Relaxed structures: amorphous Si58Sr28Y14 oxynitride with 36% N

A learned potential made each cell by melting and quenching, and set its density. DFT then relaxed only the atoms.

A cell of the glass (N17O29Si19Sr9Y5), relaxed in r2SCAN:
79
Lattice="10.3589 0 0 0 10.3589 0 0 0 10.3589" pbc="T T T"
O 2.559 0.297 0.153
Si 6.019 3.688 0.347
O 4.704 4.633 0.324
Sr 8.733 2.033 0.375
O 3.642 7.639 0.386
Sr 4.908 10.264 0.447
O 0.623 1.984 0.728
O 7.394 4.608 0.775
Si 1.373 0.619 1.193
Si 1.025 5.105 1.189
Sr 6.101 6.932 1.223
O 0.241 9.798 1.264
N 5.79 2.618 1.683
O 1.398 6.638 1.709
O 9.853 4.868 1.849
Si 2.966 7.25 1.81
O 8.149 8.502 1.821
O 1.974 4.073 1.985
Si 8.261 4.69 2.164
O 7.552 0.653 2.294
O 3.911 6.086 2.53
Y 3.999 3.923 2.65
O 2.119 1.084 2.655
O 8.251 3.123 2.736
N 5.589 9.121 2.656
Si 6.889 2.069 2.887
Si 7.26 9.42 2.871
O 7.58 5.787 3.059
N 2.759 8.331 3.088
Sr 0.01 8.266 3.184
Sr 0.37 3.085 3.678
Si 4.22 8.966 3.699
Si 2.621 1.023 4.237
N 6.432 1.93 4.463
N 7.75 9.224 4.485
N 3.868 0.021 4.605
O 3.062 2.635 4.583
O 4.335 4.772 4.834
Y 2.916 6.543 4.799
O 1.14 5.142 4.891
O 4.758 7.931 4.92
O 1.149 0.863 4.953
Sr 6.622 6.38 5.117
N 9.983 7.992 5.712
Y 5.816 10.113 5.705
Si 8.808 9.163 5.831
Si 6.591 2.727 5.906
Si 3.702 3.629 5.884
O 7.389 4.129 6.112
N 0.079 2.998 6.285
N 9.368 0.367 6.44
Si 0.429 1.36 6.41
Si 0.941 4.44 6.404
N 5.029 2.946 6.686
O 2.159 7.385 6.676
N 2.584 4.249 6.981
Si 0.524 7.342 6.972
N 6.88 1.441 7.186
N 7.634 9.091 7.197
N 0.029 5.641 7.351
Si 8.157 0.366 7.627
O 1.438 0.974 7.606
O 6.483 6.614 7.724
O 5.028 8.931 7.74
Y 7.893 4.966 8.095
Si 6.439 8.227 8.126
Si 5.644 2.254 8.161
Sr 2.588 9.42 8.295
N 0.475 7.828 8.677
Sr 3.45 5.976 8.797
O 4.529 1.468 8.98
Si 0.136 6.152 9.035
O 8.587 0.328 9.184
Sr 2.204 2.573 9.194
N 6.609 3.267 9.167
O 8.955 6.262 9.625
O 6.777 8.418 9.708
N 1.144 5.079 9.882
Y 9.102 8.693 10.104

A cell of the glass (N16O29Si19Sr9Y4), relaxed in r2SCAN:
77
Lattice="10.2676 0 0 0 10.2676 0 0 0 10.2676" pbc="T T T"
O 9.94 7.826 0.282
N 9.006 1.676 0.538
Sr 0.866 0.37 0.943
Sr 0.261 4.597 1.03
O 2.324 6.134 0.991
N 2.893 8.731 1.272
O 3.86 1.145 1.385
Si 3.161 2.889 1.402
O 1.618 2.635 1.776
Si 9.484 7.511 1.829
Sr 5.846 5.863 1.968
O 8.689 6.017 1.998
Si 2.333 7.311 2.14
Si 8.706 1.859 2.239
O 8.369 8.615 2.204
N 3.937 4.052 2.296
Si 3.516 10.008 2.385
O 7.26 1.214 2.634
N 0.696 7.354 2.843
N 9.069 3.403 2.91
O 9.831 0.904 3.025
N 4.886 9.411 3.117
O 2.187 0.147 3.156
N 3.577 6.749 3.288
Si 8.519 4.927 3.357
Si 3.249 4.942 3.591
Y 7.158 9.596 3.753
N 1.589 4.876 3.911
O 6.97 4.907 3.859
Y 0.887 2.556 3.98
Si 4.526 8.063 4.121
O 6.049 7.498 4.342
Si 0.602 6.206 4.376
N 9.292 5.699 4.62
Sr 0.725 9.433 4.806
O 2.753 2.111 5.028
O 4.003 4.495 5.063
Sr 7.502 2.777 5.437
O 3.795 8.495 5.489
O 8.46 8.462 5.521
O 1.063 7.135 5.648
O 7.332 0.38 5.79
Y 7.445 6.464 5.77
O 10.085 1.968 5.871
Si 3.73 3.022 5.862
O 5.142 2.396 6.342
Sr 3.134 6.378 6.539
Si 8.227 9.587 6.713
Sr 5.06 10.049 7.036
O 7.247 4.65 7.228
O 2.995 3.433 7.317
O 5.441 6.929 7.323
N 9.867 9.923 7.31
Si 9.992 1.381 7.371
O 8.856 6.51 7.859
O 7.281 9.178 7.953
O 8.498 1.849 8.062
Y 0.159 7.843 8.341
Sr 5.538 3.468 8.546
Si 8.034 5.288 8.537
N 0.607 2.257 8.625
Si 2.025 3.294 8.679
Si 5.429 6.782 8.898
N 2.422 7.527 8.934
N 1.583 4.858 9.064
N 3.16 10.19 9.186
O 5.523 1.22 9.437
Si 9.187 2.598 9.396
O 4.272 5.649 9.402
O 6.777 6.049 9.486
N 8.695 4.179 9.566
Si 2.623 5.992 9.639
O 4.992 8.123 9.771
Si 3.33 8.664 9.828
Si 3.984 1.161 9.897
N 3.254 2.735 9.895
Sr 7.317 10.045 10.253

A cell of the glass (N17O30Si19Sr10Y5), relaxed in r2SCAN:
81
Lattice="10.4621 0 0 0 10.4621 0 0 0 10.4621" pbc="T T T"
Si 10.137 3.98 0.06
O 10.327 5.644 0.302
O 2.081 8.797 0.319
N 1.233 3.29 0.399
Y 0.52 10.226 0.464
O 6.701 10.232 0.515
O 8.628 3.733 0.664
Y 7.184 1.749 0.873
O 3.953 5.386 0.889
Si 9.285 6.752 1.028
Sr 4.25 10.05 0.953
Si 5.521 5.743 1.078
Si 2.545 2.418 1.216
Sr 2.063 6.57 1.405
O 9.265 1.052 1.706
O 10.262 7.952 1.829
N 2.046 0.949 1.937
N 6.165 4.27 1.864
Si 7.936 4.389 2.08
O 5.683 7.02 2.161
Sr 7.577 8.854 2.221
O 5.523 1.677 2.314
N 8.455 5.978 2.259
O 3.392 3.283 2.367
Si 5.023 3.178 2.741
Si 9.182 1.789 3.194
N 8.603 3.379 3.256
O 5.134 9.231 3.272
Si 1.592 0.642 3.526
Si 5.007 7.66 3.523
Si 0.106 8.056 3.5
O 3.569 6.903 3.634
O 0.251 1.654 3.883
N 0.929 9.514 3.911
O 8.175 0.754 4.011
N 0.929 6.66 3.989
O 9.112 8.203 4.165
O 5.133 3.264 4.336
Y 9.355 5.379 4.543
Sr 5.671 0.816 4.693
N 2.635 0.646 4.948
Si 2.403 6.724 4.869
O 5.859 7.294 4.888
Sr 1.652 3.18 5.416
Si 1.856 9.64 5.455
Y 9.291 10.103 5.496
O 2.675 8.207 5.64
N 2.736 5.409 5.838
Sr 5.281 4.979 5.949
O 8.002 6.316 5.969
Si 6.97 7.538 6.105
N 9.995 4.151 6.184
O 7.523 9.03 6.237
N 0.889 9.717 6.829
N 9.676 1.372 7.008
O 6.19 0.874 7.338
Si 9.384 3.019 7.254
O 7.726 3.242 7.358
O 5.105 3.189 7.468
O 6.255 7.178 7.534
Si 2.482 5.33 7.558
Sr 3.592 1.264 7.78
Si 6.455 2.369 7.887
Si 0.198 0.374 7.966
N 2.411 3.643 8.088
Sr 9.326 5.971 8.135
O 1.218 6.225 8.062
N 3.919 5.968 8.261
Sr 2.369 8.227 8.45
N 10.087 3.476 8.892
Si 5.2 6.912 8.852
Sr 7.29 9.371 8.855
N 1.364 1.14 8.968
Si 1.278 2.85 9.088
O 9.802 9.934 9.052
O 4.783 8.446 9.251
O 6.366 2.482 9.503
Y 4.479 4.056 9.509
N 6.069 5.955 9.967
O 8.58 7.628 10.374
O 3.607 2.133 10.458

A cell of the glass (N17O31Si20Sr9Y5), relaxed in r2SCAN:
82
Lattice="10.4782 0 0 0 10.4782 0 0 0 10.4782" pbc="T T T"
N 5.623 7.443 0.131
Si 9.76 9.899 0.278
O 1.884 2.853 0.442
Si 6.959 8.267 0.694
O 4.444 0.819 0.77
O 3.264 5.008 0.861
Y 10.299 2.387 1.135
O 6.269 3.408 1.404
O 6.554 9.688 1.502
Sr 10.093 6.826 1.74
O 7.667 7.183 1.703
Sr 3.353 7.141 1.836
N 10.141 10.168 1.886
Si 5.157 0 2.03
Sr 3.744 3.095 2.21
O 0.276 4.594 2.403
N 8.524 2.318 2.628
Si 6.885 2.711 2.724
N 3.989 9.528 2.781
N 5.978 1.173 3.017
Y 1.565 10.3 3.19
O 1.216 7.719 3.271
Y 8.134 10.051 3.288
N 0.708 2.129 3.508
Si 0.686 3.918 3.811
Sr 7.014 6.62 3.879
O 4.619 7.017 3.899
O 9.158 8.176 3.961
Si 9.48 2.205 4.059
N 6.233 3.417 4.215
Si 4.627 8.659 4.164
O 6.275 8.963 4.339
O 3.825 1.862 4.418
Si 5.429 1.894 4.505
O 2.051 4.378 4.543
Si 0.213 8.062 4.543
N 9.762 3.755 4.896
N 8.822 0.946 5
N 0.92 9.467 5.164
O 0.023 6.795 5.626
N 3.776 8.929 5.572
O 6.12 1.274 5.88
Y 2.407 2.584 5.93
O 7.809 6.078 6.117
Si 2.343 9.517 6.226
Si 7.775 1.317 6.269
Y 6.526 4.223 6.403
Sr 3.062 6.562 6.379
O 2.357 0.611 6.643
Si 9.7 3.528 6.616
O 4.288 3.566 6.734
Si 9.302 6.423 6.684
Sr 6.024 9.144 6.899
N 8.144 2.846 6.957
O 0.466 2.62 7.093
Sr 10.423 0.215 7.431
O 7.862 0.231 7.459
N 9.815 5.026 7.556
N 1.872 8.584 7.561
O 9.127 7.757 7.672
O 4.863 7.129 7.979
Si 4.391 3.337 8.351
O 5.9 3.84 8.66
O 4.267 1.812 8.887
O 3.101 4.17 8.871
N 4.94 9.665 9.057
Si 1.934 8.873 9.178
Si 9.926 4.926 9.264
Si 9.351 7.903 9.281
Si 4.65 8.004 9.339
Sr 7.377 1.733 9.378
Si 3.987 0.382 9.671
O 2.393 10.407 9.707
O 9.186 6.334 9.805
N 0.295 8.726 9.827
O 0.942 5.144 9.891
O 3.029 7.865 9.921
O 9.624 0.861 9.988
O 9.135 3.744 10.019
N 8.326 8.874 10.238
Si 2.289 4.285 10.298
Sr 6.75 5.23 10.468

A cell of the glass (N16O29Si19Sr9Y4), relaxed in r2SCAN:
77
Lattice="10.2676 0 0 0 10.2676 0 0 0 10.2676" pbc="T T T"
O 8.462 1.529 0.247
O 3.366 6.856 0.213
N 0.272 7.982 0.314
Si 4.259 8.343 0.519
N 7.862 8.628 0.686
Sr 3.326 1.538 0.81
Si 5.499 4.513 1.21
N 6.573 3.16 1.407
Si 9.276 7.824 1.408
O 3.916 4.096 1.466
Y 0.057 1.711 1.849
N 1.319 3.456 1.974
N 8.908 6.274 1.997
N 4.345 8.414 2.181
N 5.944 5.748 2.309
Si 7.538 9.32 2.334
Sr 1.837 8.179 2.403
Si 2.625 4.388 2.499
N 6.903 0.562 2.62
O 1.777 0.53 2.741
Si 7.159 2.242 2.827
N 9.27 9.095 2.783
O 2.13 5.877 2.874
Si 7.507 6.343 2.947
Si 5.231 7.23 2.995
O 8.766 2.578 3.127
N 6.816 7.962 3.191
Sr 10.186 4.959 3.81
O 3.462 3.938 3.93
O 6.404 2.786 4.169
Si 1.862 0.522 4.365
O 7.707 5.595 4.394
O 4.66 6.693 4.424
Sr 5.341 10.04 4.392
Si 9.659 8.923 4.514
O 0.22 7.533 4.683
O 2.012 2.054 4.941
O 2.991 9.76 4.864
Y 5.679 4.657 5.04
N 0.364 0.026 5.1
Si 2.949 3.313 5.359
O 8.359 8.931 5.56
Sr 2.726 7.258 5.745
Sr 8.592 2.21 5.805
O 2.039 4.512 6.051
O 4.284 3.018 6.176
O 9.77 4.344 6.263
O 5.717 8.804 6.424
O 6.945 0.716 6.557
Sr 8.694 6.59 6.623
Si 0.748 0.036 6.834
Si 7.179 9.387 6.752
O 6.62 4.991 7.145
Si 0.814 4.502 7.226
O 1.019 8.797 7.341
O 2.052 0.953 7.491
Sr 4.708 0.922 7.595
N 9.872 0.958 7.689
O 0.674 5.994 7.926
O 3.613 6.541 7.965
N 7.825 8.783 8.217
Si 0.905 1.794 8.491
N 1.016 3.435 8.494
Si 6.797 4.929 8.743
Y 1.766 7.664 9.004
O 7.67 3.632 9.239
O 7.711 6.29 9.187
Si 4.481 6.389 9.301
Si 7.157 7.901 9.506
Y 9.303 9.981 9.504
O 5.798 1.623 9.58
N 5.392 4.986 9.743
N 5.481 7.774 9.702
O 0.975 1.156 10.026
O 3.295 9.454 10.119
Si 7.078 2.359 10.21
Sr 10.007 4.918 10.244

A cell of the glass (N17O30Si19Sr10Y5), relaxed in r2SCAN:
81
Lattice="10.4621 0 0 0 10.4621 0 0 0 10.4621" pbc="T T T"
Sr 2.978 4.979 0.142
Si 9.374 9.538 0.094
N 8.187 0.26 0.233
O 5.723 1.278 0.225
Si 7.119 5.108 0.162
Si 6.533 10.308 0.22
O 3.562 2.605 0.309
O 8.645 4.291 0.303
N 5.808 4.092 0.412
Sr 1.927 8.663 0.561
N 0.481 5.581 0.715
Si 5.116 2.638 0.915
O 0.294 2.734 0.937
Si 5.67 7.54 1.03
N 6.999 6.502 1.133
Si 10.111 4.208 1.202
O 10.013 9.042 1.46
N 5.911 9.224 1.48
Sr 2.365 1.765 2.261
N 4.502 7.309 2.315
O 5.034 2.54 2.538
Sr 9.259 0.779 2.638
Sr 9.728 7.073 2.73
O 9.529 4.1 2.779
Si 4.899 8.993 2.939
N 1.836 7.746 2.985
Sr 6.005 4.841 3.15
N 3.559 9.992 3.178
O 3.076 5.116 3.288
Si 3.183 6.813 3.314
O 0.995 0.034 3.445
Si 2.064 9.279 3.791
O 8.231 9.597 3.82
O 1.303 3.012 3.943
Si 0.058 3.992 4.129
O 7.889 7.126 4.531
N 5.628 8.714 4.547
O 0.179 5.527 4.565
Si 7.346 8.746 4.795
Sr 4.93 1.419 4.869
Si 3.461 4.951 4.947
N 3.81 6.646 4.983
O 9.669 3.061 5.234
O 4.638 3.908 5.17
O 7.315 1.853 5.282
N 1.852 8.875 5.437
O 7.575 4.571 5.451
Sr 0.798 1.079 5.76
Si 8.176 3.078 5.872
Si 7.797 6.195 5.909
Si 4.961 7.617 5.869
O 2.26 4.681 6.036
Y 0.788 6.804 6.25
O 7.442 9.206 6.378
N 6.214 6.626 6.507
Si 2.568 9.208 6.921
O 2.812 0.375 6.961
N 9.058 6.554 6.961
N 4.18 8.448 7.269
O 9.728 0.114 7.52
Y 7.25 0.657 7.452
O 5.361 1.729 7.465
O 8.193 2.835 7.481
Si 2.051 4.144 7.593
Sr 5.806 4.237 7.638
O 1.437 2.661 7.773
N 1.357 8.522 7.976
O 1.09 5.333 8.145
Y 7.341 7.752 8.187
O 3.48 4.092 8.351
Si 10.455 9.389 8.401
Y 3.586 1.56 8.643
Si 4.64 8.894 8.937
O 7.388 5.634 9.087
N 6.212 9.591 9.106
Sr 9.878 2.101 9.235
Y 9.75 6.018 9.259
N 9.313 8.365 9.283
O 3.523 9.896 9.54
O 0.309 10.307 9.837
O 4.78 7.52 9.991
